Relaxed point defects in YNiGa5 (P4/mmm)

Each is one defect in a periodic cell, named by the atoms that it adds and removes. Nearby atoms may have rearranged, and its site needn't be the most stable one. Unless it was free, the lattice is the bulk crystal's, which may come from another functional.

One interstitial H atom (Ga30HNi6Y6), relaxed in r2SCAN with the lattice free:
43
Lattice="4.22 0.0121 6.7835 4.22 -0.0121 -6.7835 8.44 12.6633 0.023" pbc="T T T"
Ga 6.31 4.137 -4.77
Ga 8.435 6.309 -4.7
Ga 10.53 8.449 -4.693
Ni 8.411 4.211 -3.397
Ni 8.416 8.424 -3.396
Ni 12.65 12.629 -3.385
Ga 6.31 4.54 -2.247
Ga 6.31 0.036 -2.106
Ga 4.137 2.077 -2.126
Ga 8.482 2.077 -2.126
Ga 8.461 6.333 -2.103
Ga 10.53 8.459 -2.114
Ga 8.391 10.536 -2.094
Ga 12.668 10.536 -2.094
Ga 10.53 12.643 -2.093
H 6.31 3.483 -0.819
Ga 2.09 2.109 -0.034
Y 4.276 4.179 -0.039
Y 8.343 4.179 -0.039
Ga 10.53 6.278 -0.013
Y 8.442 8.442 0
Y 12.617 8.442 0
Ga 14.749 10.536 -0.04
Ga 10.53 10.562 -0.017
Y 12.647 12.653 0.008
Y 16.852 12.653 0.008
Ga 6.31 6.384 0.079
Ga 6.31 1.997 0.374
Ga 2.09 0.004 2.081
Ga 4.161 2.101 2.101
Ga 8.458 2.101 2.101
Ga 6.31 4.253 2.141
Ga 8.404 6.321 2.083
Ga 10.529 8.404 2.106
Ga 8.446 10.539 2.101
Ga 12.613 10.539 2.101
Ga 14.749 12.523 2.137
Ni 8.428 4.223 3.386
Ni 8.423 8.436 3.388
Ni 12.629 12.641 3.399
Ga 6.31 4.224 4.696
Ga 8.378 6.345 4.68
Ga 10.529 8.417 4.692
